Relaxed structures from a DFT study of interstitial Ir at the 1/2⟨110⟩ 60° dislocation in Ir (Fm-3m)

They can include metastable forms and reference structures, such as a clean host or a free molecule. Learned potentials proposed many of the starting structures, and made any amorphous part.

The defect in the dipole's cell (Ir631), relaxed in PBEsol with the first 414 atoms held:
631
Lattice="41.2196 0 -0.6772 1.2199 26.5685 0.7014 0 0 8.1259" pbc="T T T"
Ir 24.336 1.26 -0.314
Ir 26.027 3.374 -0.24
Ir 32.51 5.323 -0.163
Ir 27.737 5.492 -0.171
Ir 22.82 5.698 -0.175
Ir 37.247 5.254 -0.142
Ir 34.148 7.5 -0.118
Ir 38.822 7.468 -0.115
Ir 29.502 7.641 -0.119
Ir 24.94 7.872 -0.109
Ir 20.484 8.04 -0.073
Ir 35.735 9.694 -0.085
Ir 40.367 9.702 -0.11
Ir 31.114 9.81 -0.072
Ir 26.536 10.019 -0.053
Ir 16.011 7.983 0.024
Ir 21.998 10.23 -0.01
Ir 28.119 12.183 -0.007
Ir 23.564 12.403 0.025
Ir 17.475 10.246 0.074
Ir 19.005 12.484 0.07
Ir 25.146 14.57 0.064
Ir 15.953 14.682 0.139
Ir 20.551 14.695 0.09
Ir 22.118 16.889 0.12
Ir 12.946 10.178 0.213
Ir 14.444 12.432 0.158
Ir 11.351 14.57 0.23
Ir 23.715 19.074 0.159
Ir 11.497 7.925 0.259
Ir 9.859 12.287 0.304
Ir 23.893 25.694 0.313
Ir 8.376 9.992 0.387
Ir 5.27 12.09 0.448
Ir 6.76 14.384 0.36
Ir 2.274 7.549 0.544
Ir 6.922 7.704 0.468
Ir 3.773 9.811 0.503
Ir 2.463 0.949 0.604
Ir 3.997 3.19 0.607
Ir 0.762 5.301 0.563
Ir 5.506 5.436 0.586
Ir 0.671 11.952 0.553
Ir 7.292 1.122 0.678
Ir 8.803 3.365 0.669
Ir 10.305 5.602 0.677
Ir 12.145 1.304 0.775
Ir 17.028 1.386 0.948
Ir 13.699 3.519 0.879
Ir 21.9 1.357 1.022
Ir 18.641 3.585 1.041
Ir 23.597 3.489 1.104
Ir 15.245 5.711 1.092
Ir 39.614 5.263 1.228
Ir 30.131 5.398 1.186
Ir 25.317 5.599 1.183
Ir 20.22 5.746 1.175
Ir 36.484 7.469 1.239
Ir 41.159 7.496 1.235
Ir 31.819 7.558 1.235
Ir 27.206 7.746 1.238
Ir 18.258 8.008 1.315
Ir 22.705 7.995 1.259
Ir 33.421 9.737 1.276
Ir 38.051 9.682 1.26
Ir 28.818 9.905 1.289
Ir 24.265 10.141 1.319
Ir 19.733 10.259 1.379
Ir 25.842 12.299 1.363
Ir 21.284 12.469 1.398
Ir 22.851 14.649 1.43
Ir 5.482 23.209 1.39
Ir 6.988 25.452 1.382
Ir 13.752 7.978 1.495
Ir 15.216 10.219 1.49
Ir 16.726 12.467 1.462
Ir 13.652 14.636 1.533
Ir 18.251 14.704 1.465
Ir 24.428 16.827 1.468
Ir 15.171 16.891 1.512
Ir 19.802 16.921 1.481
Ir 12.038 19.034 1.535
Ir 16.707 19.131 1.51
Ir 21.382 19.122 1.511
Ir 8.789 21.141 1.481
Ir 13.537 21.285 1.504
Ir 18.272 21.353 1.531
Ir 10.291 23.387 1.456
Ir 15.081 23.522 1.514
Ir 11.82 25.629 1.454
Ir 12.154 12.372 1.579
Ir 9.054 14.484 1.645
Ir 10.546 16.768 1.584
Ir 7.398 18.868 1.626
Ir 23.007 21.306 1.554
Ir 24.653 23.467 1.613
Ir 19.867 23.557 1.579
Ir 16.652 25.742 1.564
Ir 21.483 25.749 1.647
Ir 9.222 7.81 1.74
Ir 10.664 10.097 1.656
Ir 7.565 12.187 1.735
Ir 5.95 16.577 1.71
Ir 6.079 9.893 1.807
Ir 4.466 14.286 1.794
Ir 1.602 3.119 1.934
Ir 3.131 5.362 1.928
Ir 4.603 7.618 1.871
Ir 1.461 9.747 1.895
Ir 2.972 12.011 1.86
Ir 4.875 1.031 1.997
Ir 6.399 3.274 1.99
Ir 7.892 5.521 1.958
Ir 9.719 1.218 2.072
Ir 11.224 3.461 2.081
Ir 14.583 1.353 2.225
Ir 19.468 1.397 2.347
Ir 16.165 3.555 2.34
Ir 12.782 5.647 2.277
Ir 24.336 1.26 2.395
Ir 21.138 3.581 2.435
Ir 26.027 3.374 2.469
Ir 32.51 5.323 2.546
Ir 27.737 5.492 2.538
Ir 17.706 5.741 2.507
Ir 22.82 5.698 2.534
Ir 37.247 5.254 2.567
Ir 34.148 7.5 2.59
Ir 38.822 7.468 2.594
Ir 29.502 7.641 2.589
Ir 24.94 7.872 2.6
Ir 20.484 8.04 2.636
Ir 35.735 9.694 2.624
Ir 40.367 9.702 2.598
Ir 31.114 9.81 2.636
Ir 16.011 7.983 2.732
Ir 26.536 10.019 2.656
Ir 21.998 10.23 2.698
Ir 28.119 12.183 2.702
Ir 23.564 12.403 2.733
Ir 17.475 10.246 2.783
Ir 19.005 12.484 2.778
Ir 25.146 14.57 2.772
Ir 15.953 14.682 2.848
Ir 20.551 14.695 2.799
Ir 17.486 16.921 2.847
Ir 22.118 16.889 2.828
Ir 6.395 21.055 2.807
Ir 11.166 21.22 2.848
Ir 7.888 23.301 2.78
Ir 12.688 23.464 2.837
Ir 9.407 25.544 2.772
Ir 12.946 10.178 2.922
Ir 14.444 12.432 2.867
Ir 11.351 14.57 2.938
Ir 12.857 16.839 2.896
Ir 9.711 18.96 2.923
Ir 14.371 19.093 2.871
Ir 19.045 19.142 2.863
Ir 23.715 19.074 2.867
Ir 15.905 21.333 2.87
Ir 20.639 21.343 2.898
Ir 17.475 23.554 2.904
Ir 14.233 25.7 2.857
Ir 11.497 7.925 2.968
Ir 9.859 12.287 3.013
Ir 8.244 16.68 2.993
Ir 22.258 23.529 2.953
Ir 23.893 25.694 3.022
Ir 19.07 25.762 2.969
Ir 8.376 9.992 3.096
Ir 6.76 14.384 3.069
Ir 6.922 7.704 3.177
Ir 3.773 9.811 3.212
Ir 5.27 12.09 3.156
Ir 2.463 0.949 3.312
Ir 3.997 3.19 3.316
Ir 0.762 5.301 3.272
Ir 5.506 5.436 3.295
Ir 2.274 7.549 3.253
Ir 0.671 11.952 3.262
Ir 7.292 1.122 3.386
Ir 8.803 3.365 3.377
Ir 10.305 5.602 3.386
Ir 12.145 1.304 3.484
Ir 13.699 3.519 3.587
Ir 17.028 1.386 3.657
Ir 21.9 1.357 3.731
Ir 18.641 3.585 3.749
Ir 23.597 3.489 3.813
Ir 15.245 5.711 3.801
Ir 39.614 5.263 3.937
Ir 30.131 5.398 3.894
Ir 25.317 5.599 3.892
Ir 20.22 5.746 3.883
Ir 36.484 7.469 3.947
Ir 41.159 7.496 3.944
Ir 31.819 7.558 3.943
Ir 27.206 7.746 3.947
Ir 18.258 8.008 4.023
Ir 22.705 7.995 3.968
Ir 33.421 9.737 3.985
Ir 38.051 9.682 3.968
Ir 28.818 9.905 3.998
Ir 24.265 10.141 4.028
Ir 19.733 10.259 4.088
Ir 25.842 12.299 4.071
Ir 21.284 12.469 4.106
Ir 22.851 14.649 4.139
Ir 5.482 23.209 4.098
Ir 6.988 25.452 4.091
Ir 13.752 7.978 4.203
Ir 15.216 10.219 4.199
Ir 16.726 12.467 4.17
Ir 13.652 14.636 4.241
Ir 18.251 14.704 4.174
Ir 24.428 16.827 4.177
Ir 15.171 16.891 4.221
Ir 19.802 16.921 4.19
Ir 12.038 19.034 4.244
Ir 16.707 19.132 4.218
Ir 21.382 19.122 4.219
Ir 8.789 21.141 4.19
Ir 13.537 21.285 4.213
Ir 18.272 21.353 4.239
Ir 10.291 23.387 4.164
Ir 15.081 23.522 4.222
Ir 11.82 25.629 4.163
Ir 12.154 12.372 4.288
Ir 10.546 16.768 4.292
Ir 7.398 18.868 4.335
Ir 23.007 21.306 4.263
Ir 24.653 23.467 4.322
Ir 19.867 23.557 4.287
Ir 16.652 25.742 4.273
Ir 9.222 7.81 4.449
Ir 10.664 10.097 4.365
Ir 7.565 12.187 4.444
Ir 9.054 14.484 4.353
Ir 5.95 16.577 4.419
Ir 21.483 25.749 4.355
Ir 6.079 9.893 4.516
Ir 4.466 14.286 4.503
Ir 1.602 3.119 4.642
Ir 3.131 5.362 4.637
Ir 4.603 7.618 4.579
Ir 1.461 9.747 4.604
Ir 2.972 12.011 4.569
Ir 4.875 1.031 4.705
Ir 6.399 3.274 4.699
Ir 7.892 5.521 4.667
Ir 9.719 1.218 4.78
Ir 11.224 3.461 4.79
Ir 14.583 1.353 4.933
Ir 16.165 3.555 5.048
Ir 12.782 5.647 4.985
Ir 24.336 1.26 5.103
Ir 19.468 1.397 5.056
Ir 21.138 3.581 5.144
Ir 26.027 3.374 5.178
Ir 27.737 5.492 5.246
Ir 17.706 5.741 5.216
Ir 22.82 5.698 5.243
Ir 32.51 5.323 5.254
Ir 37.247 5.254 5.275
Ir 34.148 7.5 5.299
Ir 38.822 7.468 5.302
Ir 29.502 7.641 5.298
Ir 24.94 7.872 5.308
Ir 20.484 8.04 5.344
Ir 35.735 9.694 5.333
Ir 40.367 9.702 5.307
Ir 31.114 9.81 5.345
Ir 16.011 7.983 5.441
Ir 26.536 10.019 5.365
Ir 21.998 10.23 5.407
Ir 28.119 12.183 5.411
Ir 23.564 12.403 5.442
Ir 17.475 10.246 5.492
Ir 19.005 12.484 5.487
Ir 25.146 14.57 5.481
Ir 20.551 14.695 5.508
Ir 22.118 16.889 5.537
Ir 6.395 21.055 5.516
Ir 7.888 23.301 5.489
Ir 12.688 23.464 5.546
Ir 9.407 25.544 5.481
Ir 12.946 10.178 5.63
Ir 14.444 12.432 5.576
Ir 11.351 14.57 5.647
Ir 15.953 14.682 5.556
Ir 12.857 16.839 5.605
Ir 17.486 16.921 5.556
Ir 9.711 18.96 5.631
Ir 14.371 19.093 5.58
Ir 19.045 19.142 5.572
Ir 23.715 19.074 5.576
Ir 11.166 21.22 5.557
Ir 15.905 21.333 5.579
Ir 20.639 21.343 5.607
Ir 17.475 23.554 5.613
Ir 14.233 25.7 5.565
Ir 11.497 7.925 5.676
Ir 9.859 12.287 5.722
Ir 8.244 16.68 5.702
Ir 22.258 23.529 5.662
Ir 23.893 25.694 5.73
Ir 19.07 25.762 5.678
Ir 8.376 9.992 5.804
Ir 6.76 14.384 5.778
Ir 6.922 7.704 5.885
Ir 3.773 9.811 5.921
Ir 5.27 12.09 5.865
Ir 2.463 0.949 6.021
Ir 3.997 3.19 6.024
Ir 0.762 5.301 5.981
Ir 5.506 5.436 6.003
Ir 2.274 7.549 5.961
Ir 0.671 11.952 5.971
Ir 7.292 1.122 6.095
Ir 8.803 3.365 6.086
Ir 10.305 5.602 6.094
Ir 12.145 1.304 6.192
Ir 13.699 3.519 6.296
Ir 17.028 1.386 6.366
Ir 21.9 1.357 6.439
Ir 23.597 3.489 6.521
Ir 18.641 3.585 6.458
Ir 15.245 5.711 6.509
Ir 39.614 5.263 6.645
Ir 30.131 5.398 6.603
Ir 25.317 5.599 6.6
Ir 20.22 5.746 6.592
Ir 36.484 7.469 6.656
Ir 41.159 7.496 6.652
Ir 31.819 7.558 6.652
Ir 27.206 7.746 6.655
Ir 18.258 8.008 6.732
Ir 22.705 7.995 6.677
Ir 33.421 9.737 6.694
Ir 38.051 9.682 6.677
Ir 28.818 9.905 6.707
Ir 24.265 10.141 6.737
Ir 19.733 10.259 6.796
Ir 25.842 12.299 6.78
Ir 21.284 12.469 6.815
Ir 22.851 14.649 6.848
Ir 5.482 23.209 6.807
Ir 6.988 25.452 6.799
Ir 13.752 7.978 6.912
Ir 15.216 10.219 6.908
Ir 16.726 12.467 6.879
Ir 18.251 14.704 6.882
Ir 24.428 16.827 6.886
Ir 15.171 16.891 6.929
Ir 19.802 16.921 6.899
Ir 16.707 19.132 6.927
Ir 21.382 19.122 6.928
Ir 8.789 21.141 6.899
Ir 13.537 21.285 6.922
Ir 18.272 21.353 6.948
Ir 10.291 23.387 6.873
Ir 15.081 23.522 6.931
Ir 11.82 25.629 6.871
Ir 12.154 12.372 6.997
Ir 13.652 14.636 6.95
Ir 10.546 16.768 7.001
Ir 7.398 18.868 7.043
Ir 12.038 19.034 6.952
Ir 23.007 21.306 6.971
Ir 24.653 23.467 7.03
Ir 19.867 23.557 6.996
Ir 16.652 25.742 6.982
Ir 10.664 10.097 7.074
Ir 9.054 14.484 7.062
Ir 5.95 16.577 7.128
Ir 21.483 25.749 7.064
Ir 9.222 7.81 7.158
Ir 6.079 9.893 7.224
Ir 7.565 12.187 7.153
Ir 4.466 14.286 7.211
Ir 3.131 5.362 7.346
Ir 4.603 7.618 7.288
Ir 1.461 9.747 7.313
Ir 2.972 12.011 7.277
Ir 4.875 1.031 7.414
Ir 1.602 3.119 7.351
Ir 6.399 3.274 7.407
Ir 7.892 5.521 7.376
Ir 9.719 1.218 7.489
Ir 11.224 3.461 7.498
Ir 14.583 1.353 7.642
Ir 12.782 5.647 7.694
Ir 19.468 1.397 7.765
Ir 16.165 3.555 7.757
Ir 21.138 3.581 7.852
Ir 17.706 5.741 7.925
Ir 6.395 21.055 8.225
Ir 7.888 23.301 8.198
Ir 9.407 25.544 8.19
Ir 12.857 16.839 8.313
Ir 17.486 16.921 8.265
Ir 9.711 18.96 8.34
Ir 14.371 19.093 8.289
Ir 19.045 19.142 8.28
Ir 11.166 21.22 8.266
Ir 15.905 21.333 8.287
Ir 20.639 21.343 8.316
Ir 12.688 23.464 8.254
Ir 17.475 23.554 8.321
Ir 14.233 25.7 8.274
Ir 8.244 16.68 8.411
Ir 22.258 23.529 8.371
Ir 19.07 25.762 8.387
Ir 29.192 1.043 -0.281
Ir 34.033 0.847 -0.211
Ir 35.649 3.045 -0.164
Ir 30.86 3.166 -0.204
Ir 38.874 0.862 -0.14
Ir 40.436 3.079 -0.116
Ir 37.29 11.893 -0.075
Ir 38.821 14.119 -0.076
Ir 40.335 16.348 -0.111
Ir 41.807 18.597 -0.126
Ir 32.69 11.984 -0.037
Ir 34.259 14.157 -0.017
Ir 29.699 14.345 0.028
Ir 35.812 16.345 -0.008
Ir 37.307 18.654 0.027
Ir 31.271 16.501 0.063
Ir 26.718 16.729 0.101
Ir 32.86 18.672 0.123
Ir 28.308 18.888 0.143
Ir 29.959 21.036 0.198
Ir 25.329 21.239 0.207
Ir 31.807 23.156 0.288
Ir 27.031 23.391 0.273
Ir 28.723 25.51 0.344
Ir 3.664 16.476 0.425
Ir 40.498 20.904 0.427
Ir 33.599 25.235 0.445
Ir 2.175 14.204 0.498
Ir 37.022 23.052 0.497
Ir 38.558 25.227 0.512
Ir 41.911 23.107 0.59
Ir 34.42 20.843 0.767
Ir 31.615 0.926 1.107
Ir 26.763 1.158 1.058
Ir 28.451 3.267 1.128
Ir 36.46 0.842 1.174
Ir 33.257 3.082 1.169
Ir 38.048 3.055 1.214
Ir 34.88 5.267 1.209
Ir 41.103 14.148 1.233
Ir 34.987 11.92 1.299
Ir 39.59 11.908 1.257
Ir 30.399 12.068 1.331
Ir 36.546 14.104 1.302
Ir 38.065 16.357 1.291
Ir 39.562 18.578 1.314
Ir 2.182 25.307 1.307
Ir 31.978 14.238 1.361
Ir 27.421 14.453 1.401
Ir 33.543 16.391 1.388
Ir 28.995 16.616 1.438
Ir 35.099 18.512 1.42
Ir 4.01 20.983 1.376
Ir 30.569 18.769 1.49
Ir 26.016 18.99 1.509
Ir 38.053 20.843 1.632
Ir 32.13 20.878 1.599
Ir 27.649 21.15 1.558
Ir 29.424 23.286 1.637
Ir 31.143 25.384 1.723
Ir 26.303 25.613 1.686
Ir 2.836 18.653 1.808
Ir 36.118 25.217 1.818
Ir 0.072 0.907 1.932
Ir 1.385 16.397 1.851
Ir 34.58 23.105 1.87
Ir 39.454 23.059 1.854
Ir 40.984 25.263 1.929
Ir 29.188 1.045 2.429
Ir 34.045 0.841 2.499
Ir 35.652 3.049 2.545
Ir 30.862 3.163 2.503
Ir 38.882 0.869 2.569
Ir 40.435 3.078 2.595
Ir 37.29 11.897 2.633
Ir 38.815 14.131 2.632
Ir 40.332 16.355 2.591
Ir 41.809 18.59 2.575
Ir 1.609 20.943 2.589
Ir 32.69 11.981 2.671
Ir 34.262 14.152 2.693
Ir 29.702 14.35 2.737
Ir 35.82 16.31 2.698
Ir 37.32 18.599 2.75
Ir 3.102 23.142 2.702
Ir 4.59 25.371 2.704
Ir 31.268 16.495 2.77
Ir 26.718 16.73 2.811
Ir 32.834 18.636 2.807
Ir 28.302 18.891 2.858
Ir 35.708 20.791 2.94
Ir 29.92 21.036 2.936
Ir 25.337 21.239 2.917
Ir 31.915 23.149 2.982
Ir 27.022 23.388 2.982
Ir 3.664 16.476 3.132
Ir 5.109 18.753 3.054
Ir 40.421 20.886 3.104
Ir 33.574 25.268 3.13
Ir 28.717 25.506 3.054
Ir 2.176 14.202 3.204
Ir 37.009 23.019 3.184
Ir 38.558 25.235 3.228
Ir 41.885 23.092 3.292
Ir 31.616 0.929 3.821
Ir 26.764 1.158 3.765
Ir 28.451 3.267 3.837
Ir 36.456 0.84 3.885
Ir 33.259 3.086 3.878
Ir 38.044 3.053 3.924
Ir 34.88 5.269 3.919
Ir 41.106 14.144 3.935
Ir 34.988 11.921 4.009
Ir 39.589 11.911 3.964
Ir 30.398 12.068 4.038
Ir 36.543 14.108 4.028
Ir 38.07 16.344 4.007
Ir 39.568 18.572 4.028
Ir 2.171 25.3 4.016
Ir 31.975 14.234 4.073
Ir 27.422 14.454 4.108
Ir 33.54 16.384 4.093
Ir 28.998 16.619 4.149
Ir 35.088 18.515 4.089
Ir 4.038 20.977 4.085
Ir 30.581 18.775 4.198
Ir 26.017 18.991 4.22
Ir 32.2 20.896 4.242
Ir 38.022 20.836 4.347
Ir 27.647 21.151 4.291
Ir 29.428 23.288 4.343
Ir 31.144 25.389 4.425
Ir 26.302 25.612 4.395
Ir 2.84 18.649 4.511
Ir 34.446 23.116 4.497
Ir 36.111 25.191 4.549
Ir 0.07 0.905 4.642
Ir 1.387 16.392 4.555
Ir 39.457 23.046 4.572
Ir 40.98 25.255 4.636
Ir 29.189 1.043 5.135
Ir 34.036 0.85 5.203
Ir 30.863 3.161 5.213
Ir 34.496 20.682 5.231
Ir 38.873 0.863 5.275
Ir 35.649 3.046 5.253
Ir 40.435 3.078 5.303
Ir 37.291 11.892 5.343
Ir 38.821 14.122 5.341
Ir 40.339 16.343 5.296
Ir 41.823 18.576 5.274
Ir 1.646 20.931 5.271
Ir 32.69 11.981 5.379
Ir 34.258 14.151 5.405
Ir 29.696 14.339 5.445
Ir 35.812 16.337 5.408
Ir 3.105 23.143 5.406
Ir 4.591 25.372 5.41
Ir 31.269 16.497 5.48
Ir 26.719 16.731 5.519
Ir 37.326 18.574 5.453
Ir 32.845 18.653 5.511
Ir 28.311 18.892 5.568
Ir 29.982 21.045 5.637
Ir 25.325 21.24 5.627
Ir 31.876 23.168 5.699
Ir 27.035 23.391 5.689
Ir 3.663 16.476 5.842
Ir 5.105 18.756 5.765
Ir 40.535 20.862 5.799
Ir 33.606 25.254 5.846
Ir 28.723 25.511 5.763
Ir 2.175 14.203 5.914
Ir 37.047 23.014 5.85
Ir 38.551 25.221 5.941
Ir 41.921 23.094 5.999
Ir 31.622 0.923 6.528
Ir 26.763 1.158 6.475
Ir 28.452 3.265 6.545
Ir 36.444 0.828 6.591
Ir 38.038 3.045 6.631
Ir 33.259 3.082 6.586
Ir 34.88 5.268 6.627
Ir 41.106 14.148 6.649
Ir 34.989 11.919 6.717
Ir 39.589 11.909 6.674
Ir 30.399 12.068 6.748
Ir 36.54 14.114 6.729
Ir 38.07 16.332 6.719
Ir 39.591 18.522 6.711
Ir 2.183 25.306 6.723
Ir 31.973 14.235 6.779
Ir 27.423 14.46 6.818
Ir 33.535 16.394 6.81
Ir 35.092 18.554 6.796
Ir 4.014 20.982 6.793
Ir 29.001 16.623 6.857
Ir 30.605 18.781 6.907
Ir 26.017 18.994 6.927
Ir 38.352 20.769 7.048
Ir 32.37 20.925 6.977
Ir 27.666 21.15 6.98
Ir 29.425 23.286 7.048
Ir 35.983 21.011 7.11
Ir 31.147 25.392 7.135
Ir 26.3 25.614 7.103
Ir 2.837 18.652 7.225
Ir 34.224 23.014 7.195
Ir 36.028 25.156 7.237
Ir 0.074 0.909 7.35
Ir 1.387 16.394 7.269
Ir 39.494 23.076 7.292
Ir 40.992 25.269 7.339
Ir 1.631 20.937 8
Ir 3.101 23.146 8.118
Ir 4.592 25.372 8.12
Ir 5.105 18.755 8.475

The defect in the perfect supercell (Ir244), relaxed in PBEsol with the first 39 atoms held:
244
Lattice="21.1117 0 1.3543 11.7287 19.9043 1.3543 0 0 8.1259" pbc="T T T"
Ir 7.037 6.635 1.354
Ir 8.601 8.846 1.354
Ir 7.819 4.423 2.709
Ir 9.383 6.635 2.709
Ir 6.255 8.846 2.709
Ir 10.947 8.846 2.709
Ir 17.202 11.058 2.709
Ir 21.894 11.058 2.709
Ir 18.766 13.27 2.709
Ir 20.33 15.481 2.709
Ir 7.037 6.635 4.063
Ir 8.601 8.846 4.063
Ir 19.548 11.058 4.063
Ir 24.239 11.058 4.063
Ir 21.112 13.27 4.063
Ir 7.819 4.423 5.417
Ir 9.383 6.635 5.417
Ir 6.255 8.846 5.417
Ir 10.947 8.846 5.417
Ir 17.202 11.058 5.417
Ir 21.894 11.058 5.417
Ir 18.766 13.27 5.417
Ir 20.33 15.481 5.417
Ir 7.037 6.635 6.772
Ir 8.601 8.846 6.772
Ir 19.548 11.058 6.772
Ir 24.239 11.058 6.772
Ir 21.112 13.27 6.772
Ir 7.819 4.423 8.126
Ir 9.383 6.635 8.126
Ir 6.255 8.846 8.126
Ir 10.947 8.846 8.126
Ir 17.202 11.058 8.126
Ir 21.894 11.058 8.126
Ir 18.766 13.27 8.126
Ir 20.33 15.481 8.126
Ir 19.548 11.058 9.48
Ir 24.239 11.058 9.48
Ir 21.112 13.27 9.48
Ir 0.206 0.126 0.175
Ir 7.055 0 1.348
Ir 13.293 15.478 1.35
Ir 3.945 2.225 1.354
Ir 8.607 2.215 1.353
Ir 13.291 2.213 1.352
Ir 5.484 4.432 1.353
Ir 10.162 4.427 1.354
Ir 14.855 4.425 1.352
Ir 11.725 6.636 1.354
Ir 16.412 6.667 1.355
Ir 13.294 8.839 1.353
Ir 10.166 11.042 1.353
Ir 14.855 11.065 1.353
Ir 11.737 13.235 1.355
Ir 18.04 2.459 1.534
Ir 0.031 0.01 2.706
Ir 4.76 0.005 2.708
Ir 9.364 0 2.704
Ir 13.965 0.005 2.744
Ir 18.766 0.002 2.674
Ir 1.604 2.234 2.708
Ir 6.273 2.216 2.707
Ir 10.942 2.217 2.703
Ir 15.636 2.213 2.71
Ir 20.363 2.259 2.721
Ir 3.145 4.436 2.708
Ir 12.506 4.426 2.708
Ir 17.159 4.525 2.743
Ir 21.916 4.453 2.715
Ir 4.697 6.639 2.709
Ir 14.068 6.638 2.704
Ir 23.468 6.649 2.707
Ir 18.766 6.673 2.709
Ir 25.021 8.847 2.709
Ir 15.63 8.87 2.702
Ir 20.335 8.86 2.708
Ir 7.815 11.045 2.708
Ir 12.518 11.034 2.702
Ir 26.577 11.045 2.709
Ir 9.382 13.231 2.709
Ir 28.138 13.247 2.711
Ir 14.081 13.266 2.703
Ir 23.447 13.257 2.709
Ir 10.985 15.381 2.738
Ir 29.685 15.419 2.716
Ir 15.642 15.478 2.706
Ir 25.002 15.461 2.71
Ir 26.532 17.64 2.718
Ir 12.515 17.688 2.711
Ir 17.206 17.688 2.702
Ir 21.879 17.688 2.708
Ir 14.18 19.9 2.739
Ir 23.427 19.901 2.711
Ir 31.225 17.458 2.883
Ir 27.933 19.768 2.889
Ir 7.056 0 4.067
Ir 3.946 2.226 4.06
Ir 8.607 2.215 4.064
Ir 13.268 2.223 4.064
Ir 17.984 2.246 4.066
Ir 5.485 4.431 4.063
Ir 10.163 4.427 4.063
Ir 14.839 4.445 4.064
Ir 19.555 4.471 4.062
Ir 11.727 6.636 4.063
Ir 16.401 6.703 4.064
Ir 21.118 6.655 4.062
Ir 13.292 8.844 4.063
Ir 17.982 8.864 4.063
Ir 22.678 8.853 4.063
Ir 10.167 11.04 4.063
Ir 14.857 11.06 4.063
Ir 11.748 13.201 4.062
Ir 16.422 13.268 4.063
Ir 25.794 13.256 4.063
Ir 27.346 15.449 4.069
Ir 13.31 15.46 4.062
Ir 17.986 15.478 4.063
Ir 22.664 15.473 4.063
Ir 28.896 17.644 4.08
Ir 14.88 17.682 4.062
Ir 19.542 17.689 4.063
Ir 24.203 17.678 4.066
Ir 0.217 0.138 5.235
Ir 4.722 0.004 5.415
Ir 9.365 0.001 5.424
Ir 13.97 0.004 5.387
Ir 6.27 2.217 5.418
Ir 10.943 2.216 5.424
Ir 15.634 2.216 5.415
Ir 1.617 2.265 5.409
Ir 20.363 2.261 5.4
Ir 3.147 4.443 5.416
Ir 12.507 4.426 5.42
Ir 17.164 4.523 5.388
Ir 21.915 4.455 5.411
Ir 4.702 6.647 5.417
Ir 14.068 6.638 5.423
Ir 23.467 6.648 5.418
Ir 18.767 6.673 5.417
Ir 25.023 8.849 5.416
Ir 15.631 8.87 5.424
Ir 20.334 8.859 5.418
Ir 7.814 11.044 5.418
Ir 12.518 11.034 5.424
Ir 26.583 11.052 5.417
Ir 9.383 13.231 5.417
Ir 28.143 13.25 5.419
Ir 14.081 13.265 5.422
Ir 23.452 13.265 5.417
Ir 10.99 15.379 5.383
Ir 29.706 15.434 5.418
Ir 15.643 15.479 5.418
Ir 25.004 15.469 5.418
Ir 12.513 17.692 5.416
Ir 17.207 17.688 5.423
Ir 21.876 17.688 5.42
Ir 26.544 17.67 5.418
Ir 31.277 17.659 5.415
Ir 14.184 19.899 5.382
Ir 23.39 19.899 5.418
Ir 28.117 19.893 5.42
Ir 18.766 -0.002 5.452
Ir 18.034 2.445 6.599
Ir 2.385 0.013 6.77
Ir 7.042 0.001 6.772
Ir 3.935 2.228 6.771
Ir 8.604 2.214 6.772
Ir 13.291 2.212 6.775
Ir 5.481 4.432 6.771
Ir 10.161 4.426 6.773
Ir 14.856 4.426 6.776
Ir 19.575 4.485 6.764
Ir 11.726 6.636 6.773
Ir 16.412 6.669 6.771
Ir 21.122 6.657 6.769
Ir 13.293 8.839 6.774
Ir 17.983 8.862 6.773
Ir 22.683 8.859 6.771
Ir 10.166 11.042 6.774
Ir 14.855 11.065 6.774
Ir 11.737 13.237 6.771
Ir 16.424 13.268 6.772
Ir 25.793 13.255 6.773
Ir 13.294 15.479 6.774
Ir 17.986 15.477 6.772
Ir 22.665 15.472 6.773
Ir 27.345 15.451 6.766
Ir 28.897 17.646 6.759
Ir 14.858 17.691 6.774
Ir 19.542 17.689 6.774
Ir 24.204 17.679 6.772
Ir 31.219 17.444 7.945
Ir 27.943 19.78 7.953
Ir 4.719 0.003 8.126
Ir 9.379 -0.001 8.125
Ir 17.873 0.627 8.146
Ir 6.27 2.216 8.123
Ir 10.944 2.214 8.126
Ir 15.625 2.222 8.125
Ir 20.333 2.214 8.123
Ir 1.613 2.259 8.131
Ir 3.145 4.442 8.127
Ir 12.504 4.429 8.127
Ir 21.912 4.45 8.126
Ir 17.203 4.467 8.127
Ir 4.702 6.646 8.125
Ir 14.071 6.637 8.126
Ir 23.462 6.642 8.124
Ir 18.773 6.664 8.125
Ir 25.019 8.843 8.126
Ir 15.634 8.859 8.127
Ir 20.336 8.857 8.126
Ir 7.812 11.047 8.126
Ir 12.515 11.045 8.125
Ir 26.577 11.045 8.126
Ir 9.376 13.239 8.127
Ir 28.137 13.246 8.125
Ir 14.078 13.268 8.126
Ir 23.447 13.258 8.127
Ir 10.946 15.437 8.125
Ir 29.68 15.413 8.12
Ir 15.645 15.476 8.125
Ir 25.004 15.463 8.125
Ir 26.536 17.646 8.121
Ir 12.527 17.681 8.127
Ir 17.205 17.69 8.126
Ir 21.879 17.689 8.129
Ir 23.43 19.901 8.126
Ir 19.579 4.49 9.486
Ir 21.123 6.658 9.481
Ir 17.983 8.862 9.478
Ir 22.682 8.858 9.48
Ir 16.424 13.269 9.479
Ir 25.797 13.261 9.482
Ir 17.988 15.478 9.479
Ir 22.668 15.472 9.481
Ir 27.348 15.454 9.48
Ir 14.859 17.692 9.477
Ir 19.545 17.69 9.48
Ir 24.214 17.677 9.481
Ir 28.927 17.69 9.483
Ir 31.396 19.271 9.46
Ir 25.764 19.891 9.482
